Relaxed point defects in TeGaBrC2H6 (P1)

Each is one defect in a periodic cell, named by the atoms that it adds and removes. Nearby atoms may have rearranged, and its site needn't be the most stable one. Unless it was free, the lattice is the bulk crystal's, which may come from another functional.

Zn in place of one Ga atom (Br7C14Ga6H42Te7Zn, charge -1), loosely relaxed in r2SCAN+rVV10:
77
Lattice="10.1612 -3.5314 -0.0211 8.1174 7.0614 -0.0207 -0.3409 -0.1429 11.3559" pbc="T T T"
Te 10.176 -3.51 -0.008
Te 4.063 0.001 0.006
Te 8.146 0 -0.009
Te 12.185 -0.002 -0.022
Te 6.097 3.54 -0.013
Te 10.173 3.522 -0.004
Te 14.233 3.549 -0.017
Ga 6.131 -1.131 1.189
Ga 8.127 2.333 1.176
Ga 12.208 2.325 1.171
Ga 4.049 2.387 1.176
Ga 16.285 2.382 1.156
Ga 10.126 5.902 1.179
Zn 10.167 -1.156 1.32
Br 16.266 2.33 3.447
Br 6.106 -1.174 3.478
Br 4.129 2.339 3.468
Br 8.159 2.374 3.469
Br 12.243 2.361 3.457
Br 10.198 5.862 3.473
Br 10.189 -1.186 3.593
H 8.379 -2.357 5.741
H 6.347 1.162 5.739
H 10.402 1.174 5.748
H 14.472 1.157 5.725
H 8.376 4.692 5.735
H 12.445 4.689 5.735
H 2.311 1.147 5.794
H 4.958 0.243 6.314
H 13.088 0.235 6.308
H 9.019 0.258 6.325
H 6.988 3.773 6.314
H 11.057 3.769 6.312
H 15.118 3.767 6.3
H 11.076 -1.55 6.441
H 6.976 -1.535 6.417
H 0.925 0.225 6.368
H 4.947 2.002 6.405
H 9.009 2.018 6.426
H 13.077 1.993 6.402
H 6.982 5.533 6.408
H 11.047 5.528 6.406
C 7.62 -2.414 6.527
C 5.583 1.118 6.521
C 9.643 1.133 6.535
C 13.714 1.11 6.512
C 7.615 4.647 6.52
C 11.683 4.644 6.519
C 1.551 1.099 6.58
C 8.243 -2.476 7.915
C 14.341 1.046 7.899
C 6.201 1.054 7.911
C 10.268 1.062 7.922
C 8.238 4.58 7.909
C 12.304 4.578 7.908
H 6.838 0.172 8.031
H 10.904 0.178 8.033
C 2.17 1.029 7.968
H 4.821 3.696 8.032
H 8.873 3.695 8.025
H 12.94 3.695 8.024
H 17.002 3.705 8.012
H 4.811 -1.606 8.134
H 8.865 -1.596 8.118
H 2.81 0.148 8.084
H 6.825 1.931 8.118
H 10.894 1.937 8.131
H 14.964 1.925 8.102
H 8.863 5.456 8.114
H 2.791 1.908 8.178
H 7.478 -2.522 8.699
H 1.401 0.98 8.748
H 5.432 1.009 8.691
H 9.502 1.014 8.705
H 13.578 0.996 8.684
H 7.471 4.538 8.691
H 11.535 4.533 8.689

Zn in place of one Ga atom (Br7C14Ga6H42Te7Zn, charge +1), loosely relaxed in r2SCAN+rVV10:
77
Lattice="10.1612 -3.5314 -0.0211 8.1174 7.0614 -0.0207 -0.3409 -0.1429 11.3559" pbc="T T T"
Ga 6.126 -1.242 1.21
Ga 3.962 2.281 1.244
Ga 8.058 2.275 1.18
Ga 12.143 2.274 1.19
Ga 16.239 2.306 1.168
Ga 10.097 5.818 1.193
Zn 10.1 -1.297 1.256
Br 8.075 2.397 3.437
Br 12.25 2.409 3.443
Br 16.307 2.388 3.426
Br 6.207 -1.152 3.468
Br 10.2 -1.062 3.493
Br 4.01 2.385 3.499
Br 10.188 5.911 3.453
H 14.481 1.163 5.743
H 8.4 -2.368 5.763
H 2.303 1.148 5.8
H 6.354 1.162 5.758
H 10.42 1.17 5.762
H 8.385 4.684 5.753
H 12.454 4.695 5.756
H 4.957 0.245 6.333
H 13.084 0.246 6.321
H 9.026 0.251 6.338
H 6.985 3.768 6.326
H 11.057 3.776 6.328
H 15.121 3.772 6.316
H 6.995 -1.527 6.426
H 11.064 -1.536 6.439
H 0.907 0.233 6.378
H 4.951 2.008 6.421
H 9.016 2.014 6.426
H 13.08 2.009 6.41
H 6.984 5.531 6.416
H 11.05 5.538 6.418
C 7.629 -2.413 6.539
C 5.584 1.121 6.535
C 9.65 1.128 6.54
C 13.712 1.121 6.522
C 7.614 4.643 6.529
C 11.683 4.652 6.532
C 1.535 1.109 6.578
C 8.246 -2.475 7.93
C 6.203 1.057 7.925
C 10.271 1.064 7.93
C 14.335 1.056 7.91
C 8.232 4.576 7.92
C 12.3 4.587 7.923
H 6.836 0.17 8.041
H 10.903 0.177 8.045
C 2.156 1.047 7.967
H 4.805 3.699 8.046
H 8.865 3.688 8.036
H 12.933 3.7 8.039
H 16.997 3.699 8.027
H 4.81 -1.597 8.147
H 8.873 -1.598 8.132
H 2.79 0.161 8.085
H 6.831 1.934 8.127
H 10.899 1.941 8.133
H 14.964 1.932 8.112
H 8.859 5.452 8.125
H 2.783 1.926 8.167
H 7.47 -2.516 8.706
H 1.381 1.007 8.744
H 5.428 1.016 8.701
H 9.495 1.023 8.706
H 13.56 1.015 8.688
H 7.456 4.535 8.695
H 11.523 4.546 8.698
Te 7.783 -0.169 11.249
Te 3.732 -0.184 11.325
Te 11.821 -0.17 11.267
Te 9.78 3.349 11.292
Te 5.66 3.354 11.291
Te 13.87 3.357 11.273
Te 7.775 6.896 11.256

Zn in place of one Ga atom (Br7C14Ga6H42Te7Zn, atomic moments summing to 0.7 μB), loosely relaxed in r2SCAN+rVV10:
77
Lattice="10.1612 -3.5314 -0.0211 8.1174 7.0614 -0.0207 -0.3409 -0.1429 11.3559" pbc="T T T"
Te 4.103 -0.015 -0.006
Ga 6.168 -1.179 1.208
Ga 4.026 2.343 1.215
Ga 8.113 2.32 1.191
Ga 12.203 2.315 1.182
Ga 16.3 2.354 1.168
Ga 10.154 5.876 1.193
Zn 10.168 -1.226 1.274
Br 12.269 2.385 3.449
Br 16.316 2.371 3.435
Br 6.201 -1.159 3.476
Br 10.205 -1.115 3.522
Br 4.063 2.371 3.482
Br 8.124 2.392 3.458
Br 10.224 5.899 3.461
H 6.346 1.164 5.749
H 14.469 1.163 5.734
H 8.376 4.694 5.748
H 12.449 4.692 5.748
H 8.383 -2.371 5.755
H 2.316 1.149 5.808
H 10.402 1.184 5.757
H 4.958 0.239 6.323
H 13.086 0.234 6.317
H 9.017 0.259 6.332
H 6.984 3.773 6.32
H 11.059 3.767 6.32
H 15.116 3.764 6.32
H 6.98 -1.536 6.424
H 0.929 0.219 6.377
H 4.942 1.999 6.415
H 9.001 2.02 6.433
H 13.068 1.994 6.412
H 6.976 5.533 6.417
H 11.046 5.528 6.416
C 7.621 -2.417 6.539
H 11.072 -1.553 6.454
C 5.58 1.117 6.529
C 9.639 1.137 6.54
C 13.708 1.112 6.519
C 7.61 4.648 6.528
C 11.683 4.644 6.528
C 1.55 1.097 6.588
C 8.246 -2.47 7.926
C 14.337 1.048 7.905
C 6.199 1.053 7.919
C 10.263 1.067 7.928
C 8.229 4.579 7.918
C 12.302 4.577 7.918
H 6.837 0.171 8.037
H 10.901 0.183 8.038
C 2.169 1.027 7.977
H 4.817 3.698 8.037
H 8.864 3.694 8.033
H 12.938 3.693 8.033
H 16.998 3.706 8.028
H 4.808 -1.606 8.145
H 8.874 -1.592 8.119
H 2.811 0.147 8.09
H 6.821 1.932 8.124
H 10.886 1.944 8.136
H 14.959 1.928 8.107
H 8.853 5.456 8.125
H 2.787 1.908 8.189
H 7.477 -2.504 8.709
H 5.427 1.007 8.697
H 9.493 1.017 8.708
H 13.571 0.998 8.688
H 7.457 4.535 8.696
H 11.529 4.531 8.695
H 1.396 0.972 8.755
Te -0.301 -0.142 11.319
Te 7.825 -0.14 11.302
Te 11.852 -0.147 11.292
Te 5.731 3.389 11.328
Te 9.825 3.378 11.328
Te 13.907 3.39 11.308
